Relaxed surfaces of In3GaO6 (R-3)

Miller indices refer to the conventional cell with roughly a = 9.1 Å, c = 10.8 Å. A slab's termination, or an adsorbate's site, needn't be the most stable one. Unless it was free, the lattice is the bulk crystal's, which may come from another functional.

A (21-34) slab with F added as an adsorbate (FGa8In24O48, net moment 1 μB), relaxed in r2SCAN with the first 40 atoms held:
81
Lattice="6.2509 0 0 0.2839 19.8993 0 0 0 21.1383" pbc="T T F"
O 4.201 9.771 5.884
O 5.627 11.991 5.951
O 1.418 19.391 6.147
In 4.472 2.779 6.242
O 6.02 4.158 6.248
O 2.522 2.115 6.335
O 2.491 6.508 6.328
In 3.524 11.771 6.299
In 0.482 6.089 6.417
Ga 6.005 10.181 6.421
O 3.576 13.853 6.385
O 6.231 15.994 6.383
O 0.372 8.289 6.547
Ga 2.877 0.092 6.643
O 4.696 0.752 6.638
In 2.583 8.63 6.603
O 3.599 18.094 6.648
O 1.701 10.614 6.663
In 5.772 13.986 6.664
In 1.586 17.349 6.793
In 0.064 0.262 7.847
In 4.728 16.818 7.796
O 3.996 3.887 8.027
O 1.11 13.435 8.012
O 5.398 6.169 8.051
Ga 2.998 14.125 8.232
O 2.616 16.051 8.218
In 3.252 5.889 8.27
O 5.833 10.224 8.345
O 6.431 18.031 8.304
O 2.224 0.38 8.438
In 2.265 2.628 8.441
Ga 5.849 4.2 8.435
O 3.407 8.127 8.46
O 3.433 12.128 8.462
O 0.138 2.343 8.638
O 1.453 4.764 8.621
O 4.884 14.729 8.594
In 1.375 11.403 8.743
In 5.609 8.144 8.754
O 4.257 17.711 9.818
O 5.329 0.162 9.881
In 4.475 10.983 9.901
In 0.211 14.276 9.928
O 0.962 7.617 10.03
Ga 6.133 18.167 10.148
O 2.418 10.225 10.168
O 2.405 14.289 10.221
In 3.466 19.713 10.192
O 3.244 2.047 10.253
O 6.277 12.156 10.283
O 5.696 4.253 10.362
O 3.221 6.275 10.433
Ga 2.843 8.246 10.402
In 2.605 16.497 10.417
O 4.738 8.914 10.627
O 0.375 16.283 10.663
O 1.719 18.493 10.746
In 5.528 2.092 10.782
In 1.131 5.533 10.842
In 4.289 4.975 11.825
Ga 2.669 2.373 12.035
O 2.254 4.227 12.032
In 6.343 8.385 11.962
O 4.182 11.753 11.951
In 3.349 13.783 12.048
F 5.459 18.592 12.003
O 5.576 14.041 12.148
O 0.902 1.449 12.159
O 5.881 6.346 12.231
O 2.279 8.503 12.244
Ga 6.157 12.193 12.217
O 3.616 15.897 12.249
In 2.366 10.601 12.336
O 2.858 0.335 12.383
O 4.469 2.888 12.473
In 5.659 16.271 12.585
O 0.258 10.375 12.678
O 1.726 12.594 12.744
In 1.309 19.131 12.725
O 0.805 17.367 13.637

A (21-34) slab with F added as an adsorbate (FGa8In24O48, net moment 0.3 μB), relaxed in r2SCAN with the first 40 atoms held:
81
Lattice="6.2509 0 0 0.2839 19.8993 0 0 0 21.1383" pbc="T T F"
O 4.201 9.771 5.884
O 5.627 11.991 5.951
O 1.418 19.391 6.147
In 4.472 2.779 6.242
O 6.02 4.158 6.248
O 2.522 2.115 6.335
O 2.491 6.508 6.328
In 3.524 11.771 6.299
In 0.482 6.089 6.417
Ga 6.005 10.181 6.421
O 3.576 13.853 6.385
O 6.231 15.994 6.383
O 0.372 8.289 6.547
Ga 2.877 0.092 6.643
O 4.696 0.752 6.638
In 2.583 8.63 6.603
O 3.599 18.094 6.648
O 1.701 10.614 6.663
In 5.772 13.986 6.664
In 1.586 17.349 6.793
In 0.064 0.262 7.847
In 4.728 16.818 7.796
O 3.996 3.887 8.027
O 1.11 13.435 8.012
O 5.398 6.169 8.051
Ga 2.998 14.125 8.232
O 2.616 16.051 8.218
In 3.252 5.889 8.27
O 5.833 10.224 8.345
O 6.431 18.031 8.304
O 2.224 0.38 8.438
In 2.265 2.628 8.441
Ga 5.849 4.2 8.435
O 3.407 8.127 8.46
O 3.433 12.128 8.462
O 0.138 2.343 8.638
O 1.453 4.764 8.621
O 4.884 14.729 8.594
In 1.375 11.403 8.743
In 5.609 8.144 8.754
In 4.492 10.993 9.912
In 0.207 14.166 9.928
O 5.387 0.126 9.994
O 0.948 7.593 10.023
O 4.339 17.632 9.978
O 2.401 10.192 10.123
O 3.289 2.079 10.22
O 2.418 14.255 10.207
Ga 6.218 18.129 10.205
In 3.546 19.695 10.198
O 6.297 12.086 10.345
O 5.664 4.311 10.35
O 3.204 6.293 10.433
Ga 2.822 8.285 10.395
In 2.565 16.438 10.39
O 4.724 8.887 10.616
O 0.42 16.244 10.551
O 1.819 18.504 10.642
In 5.45 2.184 10.73
In 1.122 5.565 10.832
In 4.272 5.072 11.827
O 4.032 11.741 11.846
O 5.422 14.159 11.862
O 0.759 1.731 12.047
Ga 2.603 2.34 11.999
O 2.272 4.237 12.008
In 6.302 8.4 11.978
In 3.241 13.733 12.129
O 2.224 8.538 12.224
In 5.341 16.241 12.219
O 2.942 0.41 12.327
O 5.891 6.346 12.261
In 2.214 10.667 12.273
O 3.313 15.896 12.346
O 5.985 18.225 12.374
In 1.285 19.571 12.406
O 4.376 2.993 12.487
Ga 5.929 12.243 12.509
O 0.155 10.361 12.694
O 1.571 12.632 12.771
F 5.02 12.777 14.018

A (21-34) slab with F added as an adsorbate (FGa8In24O48, net moment 1 μB), relaxed in r2SCAN with the first 40 atoms held:
81
Lattice="6.2509 0 0 0.2839 19.8993 0 0 0 21.1383" pbc="T T F"
O 4.201 9.771 5.884
O 5.627 11.991 5.951
O 1.418 19.391 6.147
In 4.472 2.779 6.242
O 6.02 4.158 6.248
O 2.522 2.115 6.335
O 2.491 6.508 6.328
In 3.524 11.771 6.299
In 0.482 6.089 6.417
Ga 6.005 10.181 6.421
O 3.576 13.853 6.385
O 6.231 15.994 6.383
O 0.372 8.289 6.547
Ga 2.877 0.092 6.643
O 4.696 0.752 6.638
In 2.583 8.63 6.603
O 3.599 18.094 6.648
O 1.701 10.614 6.663
In 5.772 13.986 6.664
In 1.586 17.349 6.793
In 0.064 0.262 7.847
In 4.728 16.818 7.796
O 3.996 3.887 8.027
O 1.11 13.435 8.012
O 5.398 6.169 8.051
Ga 2.998 14.125 8.232
O 2.616 16.051 8.218
In 3.252 5.889 8.27
O 5.833 10.224 8.345
O 6.431 18.031 8.304
O 2.224 0.38 8.438
In 2.265 2.628 8.441
Ga 5.849 4.2 8.435
O 3.407 8.127 8.46
O 3.433 12.128 8.462
O 0.138 2.343 8.638
O 1.453 4.764 8.621
O 4.884 14.729 8.594
In 1.375 11.403 8.743
In 5.609 8.144 8.754
In 4.457 10.981 9.897
In 0.226 14.22 9.888
O 5.404 0.126 10.014
O 0.94 7.62 10.008
O 4.37 17.608 10
O 3.306 2.096 10.204
O 2.401 10.215 10.227
O 2.43 14.233 10.174
Ga 6.225 18.159 10.204
In 3.56 19.737 10.2
O 5.64 4.366 10.348
Ga 2.792 8.229 10.302
O 6.284 12.128 10.286
O 3.198 6.315 10.395
In 2.587 16.471 10.373
O 4.667 8.92 10.591
O 0.437 16.2 10.58
O 1.83 18.475 10.617
In 5.461 2.225 10.79
In 1.044 5.632 10.917
In 4.181 5.018 11.838
O 4.211 11.746 11.939
O 0.818 1.731 12.012
Ga 2.631 2.384 11.992
O 2.175 4.299 12.002
In 3.296 13.698 12.012
O 1.894 8.231 12.068
O 5.528 14.068 12.091
Ga 6.161 12.163 12.216
In 5.382 16.251 12.239
O 2.995 0.366 12.299
O 5.708 6.423 12.298
In 5.815 8.484 12.292
O 3.374 15.823 12.297
In 2.419 10.48 12.417
O 6.049 18.2 12.389
In 1.331 19.597 12.384
O 4.366 2.989 12.487
O 1.714 12.532 12.739
O 0.321 10.366 12.755
F 3.928 9.255 13.312

A (21-34) slab with F added as an adsorbate (FGa8In24O48, net moment 1 μB), relaxed in HSE06+D4 with the first 40 atoms held:
81
Lattice="6.2509 0 0 0.2839 19.8993 0 0 0 21.1383" pbc="T T F"
O 4.201 9.771 5.884
O 5.627 11.991 5.951
O 1.418 19.391 6.147
In 4.472 2.779 6.242
O 6.02 4.158 6.248
O 2.522 2.115 6.335
O 2.491 6.508 6.328
In 3.524 11.771 6.299
In 0.482 6.089 6.417
Ga 6.005 10.181 6.421
O 3.576 13.853 6.385
O 6.231 15.994 6.383
O 0.372 8.289 6.547
Ga 2.877 0.092 6.643
O 4.696 0.752 6.638
In 2.583 8.63 6.603
O 3.599 18.094 6.648
O 1.701 10.614 6.663
In 5.772 13.986 6.664
In 1.586 17.349 6.793
In 0.064 0.262 7.847
In 4.728 16.818 7.796
O 3.996 3.887 8.027
O 1.11 13.435 8.012
O 5.398 6.169 8.051
Ga 2.998 14.125 8.232
O 2.616 16.051 8.218
In 3.252 5.889 8.27
O 5.833 10.224 8.345
O 6.431 18.031 8.304
O 2.224 0.38 8.438
In 2.265 2.628 8.441
Ga 5.849 4.2 8.435
O 3.407 8.127 8.46
O 3.433 12.128 8.462
O 0.138 2.343 8.638
O 1.453 4.764 8.621
O 4.884 14.729 8.594
In 1.375 11.403 8.743
In 5.609 8.144 8.754
O 4.315 17.647 9.85
O 5.346 0.146 9.925
In 4.467 10.977 9.87
In 6.451 14.232 9.903
O 0.958 7.6 9.997
O 2.416 10.208 10.13
O 3.29 2.138 10.209
O 6.27 12.099 10.238
O 2.398 14.224 10.155
Ga 6.173 18.063 10.214
In 3.538 19.647 10.157
O 5.671 4.307 10.354
O 3.2 6.299 10.404
Ga 2.832 8.284 10.362
In 2.6 16.455 10.374
In 5.404 2.159 10.626
O 4.741 8.891 10.6
O 1.812 18.472 10.601
O 0.426 16.191 10.66
In 1.143 5.551 10.79
In 4.305 5.135 11.766
Ga 2.49 2.301 11.922
In 6.353 8.408 11.919
O 4.145 11.688 11.91
O 0.652 1.777 11.985
O 2.348 4.224 11.958
In 3.292 13.737 11.976
O 5.475 13.967 11.964
O 2.852 0.443 12.243
O 5.931 6.364 12.208
O 2.269 8.501 12.197
Ga 6.115 12.174 12.158
O 3.486 15.83 12.19
O 5.902 18.311 12.186
In 2.343 10.598 12.296
In 1.209 19.593 12.305
O 4.29 3.074 12.536
In 5.514 16.19 12.496
O 0.244 10.357 12.637
O 1.68 12.565 12.661
F 6.324 15.986 14.263
